Relaxed surfaces of LiPt2Al (I4/mmm)

Miller indices refer to the conventional cell with roughly a = 4.0 Å, c = 6.5 Å. A slab's termination, or an adsorbate's site, needn't be the most stable one. Unless it was free, the lattice is the bulk crystal's, which may come from another functional.

A (112) slab (7 Al, 7 Li and 14 Pt atoms), relaxed in r2SCAN+rVV10:
28
Lattice="4.2996 0 0 0 5.7469 0 0 0 27.0452" pbc="T T F"
Li 0.641 0 6.473
Al 0.643 2.873 7.148
Pt 2.795 1.464 7.253
Pt 2.795 4.283 7.253
Al 2.803 0 9.269
Pt 0.651 1.416 9.276
Li 2.803 2.873 9.295
Pt 0.651 4.331 9.276
Li 0.677 0 11.398
Pt 2.825 1.435 11.417
Al 0.675 2.873 11.36
Pt 2.825 4.312 11.417
Al 2.838 0 13.523
Pt 0.688 1.442 13.523
Li 2.838 2.873 13.523
Pt 0.688 4.304 13.523
Li 0.7 0 15.647
Pt 2.852 1.435 15.628
Pt 2.852 4.312 15.628
Al 0.702 2.873 15.686
Al 2.874 0 17.776
Pt 0.726 1.416 17.769
Li 2.874 2.873 17.75
Pt 0.726 4.331 17.769
Pt 2.881 1.464 19.792
Pt 2.881 4.283 19.792
Al 0.734 2.873 19.898
Li 0.736 0 20.572

A (001) slab (10 Al, 10 Li and 20 Pt atoms), relaxed in r2SCAN+rVV10:
40
Lattice="5.7469 0 0 0 5.7469 0 0 0 30.2122" pbc="T T F"
Li 0 0 7.018
Al 2.873 0 7.553
Pt 1.388 1.502 8.729
Pt 4.359 1.502 8.729
Pt 1.388 4.245 8.729
Pt 4.359 4.245 8.729
Al 0 0 10.263
Li 2.873 0 10.259
Al 2.873 2.873 10.316
Li 0 2.873 10.393
Pt 1.439 1.427 11.92
Pt 4.307 1.427 11.92
Pt 1.439 4.32 11.92
Pt 4.307 4.32 11.92
Li 0 0 13.51
Al 2.873 0 13.52
Al 0 2.873 13.5
Li 2.873 2.873 13.507
Pt 1.434 1.437 15.106
Pt 4.313 1.437 15.106
Pt 1.434 4.31 15.106
Pt 4.313 4.31 15.106
Al 0 0 16.712
Li 2.873 0 16.705
Li 0 2.873 16.702
Al 2.873 2.873 16.692
Pt 1.439 1.447 18.292
Pt 4.307 1.447 18.292
Pt 1.439 4.3 18.292
Pt 4.307 4.3 18.292
Li 0 0 19.819
Al 2.873 0 19.896
Al 0 2.873 19.949
Li 2.873 2.873 19.953
Pt 1.388 1.371 21.483
Pt 4.359 1.371 21.483
Pt 1.388 4.376 21.483
Pt 4.359 4.376 21.483
Al 2.873 2.873 22.659
Li 0 2.873 23.194

A (213) slab (16 Al, 16 Li and 32 Pt atoms), relaxed in r2SCAN+rVV10:
64
Lattice="4.2996 0 0 -0.4589 17.7629 0 0 0 25.2851" pbc="T T F"
Li 0.021 17.701 6.973
Pt 2.604 1.478 7.726
Pt 0.194 10.37 7.699
Al 0.437 2.828 7.84
Li 0.371 5.742 7.771
Li 2.28 14.585 7.84
Al 2.332 11.67 7.865
Pt 2.563 4.184 8.276
Pt 0.163 13.066 8.28
Pt 2.47 6.933 8.949
Pt 0.09 15.803 8.916
Al 0.288 8.31 9.137
Al 2.211 17.167 9.141
Pt 0.488 0.819 9.538
Pt 2.399 9.687 9.53
Li 0.223 11.148 9.942
Li 2.613 2.282 9.97
Pt 0.433 3.688 10.248
Pt 2.339 12.566 10.26
Al 2.558 5.062 10.591
Al 0.171 13.932 10.59
Pt 0.373 6.449 10.924
Pt 2.29 15.322 10.928
Li 2.493 7.842 11.274
Li 0.113 16.722 11.269
Pt 2.691 0.348 11.607
Pt 0.309 9.232 11.61
Al 0.515 1.771 11.932
Al 2.431 10.64 11.926
Pt 2.643 3.159 12.315
Pt 0.256 12.032 12.308
Li 0.462 4.555 12.635
Li 2.376 13.425 12.65
Pt 2.582 5.948 12.977
Pt 0.196 14.821 12.97
Al 0.407 7.339 13.36
Al 2.323 16.209 13.353
Pt 2.529 8.748 13.675
Pt 0.147 17.631 13.678
Li 2.725 1.258 14.016
Li 0.345 10.138 14.011
Pt 0.548 2.657 14.357
Pt 2.465 11.53 14.361
Al 2.668 4.048 14.695
Al 0.28 12.918 14.694
Pt 0.499 5.413 15.025
Pt 2.406 14.292 15.037
Li 2.615 6.831 15.343
Li 0.226 15.698 15.315
Pt 2.35 17.161 15.747
Pt 0.439 8.293 15.755
Al 0.627 0.813 16.144
Al 2.551 9.669 16.148
Pt 0.368 11.046 16.336
Pt 2.748 2.176 16.369
Pt 2.675 4.914 17.005
Pt 0.276 13.795 17.009
Li 0.558 3.395 17.445
Al 0.506 6.31 17.42
Al 2.401 15.152 17.445
Li 2.467 12.237 17.514
Pt 2.645 7.61 17.586
Pt 0.234 16.501 17.559
Li 2.817 0.278 18.312

A (101) slab (10 Al, 10 Li and 20 Pt atoms), relaxed in r2SCAN+rVV10:
40
Lattice="4.0637 0 0 0 7.5785 0 0 0 31.3704" pbc="T T F"
Li 0 0.239 6.947
Pt 2.032 1.528 8.187
Pt 0 5.352 8.184
Al 0 2.872 8.731
Al 2.032 6.626 8.792
Pt 0 0.34 9.684
Pt 2.032 4.101 9.65
Li 2.032 1.671 10.599
Li 0 5.464 10.581
Pt 0 2.975 11.382
Pt 2.032 6.78 11.405
Al 2.032 4.318 12.221
Al 0 0.538 12.256
Pt 2.032 1.878 13.127
Pt 0 5.658 13.113
Li 0 3.223 13.961
Li 2.032 7.012 13.978
Pt 0 0.779 14.831
Pt 2.032 4.568 14.815
Al 2.032 2.131 15.685
Al 0 5.92 15.685
Pt 0 3.483 16.54
Pt 2.032 7.273 16.555
Li 0 1.039 17.409
Li 2.032 4.828 17.393
Pt 2.032 2.384 18.243
Pt 0 6.182 18.258
Al 0 3.724 19.115
Al 2.032 7.522 19.149
Pt 0 1.287 19.988
Pt 2.032 5.06 19.965
Li 2.032 2.591 20.771
Li 0 6.377 20.789
Pt 2.032 0.161 21.72
Pt 0 3.922 21.686
Al 0 1.39 22.639
Al 2.032 5.214 22.579
Pt 2.032 2.734 23.183
Pt 0 6.488 23.186
Li 0 4.023 24.423
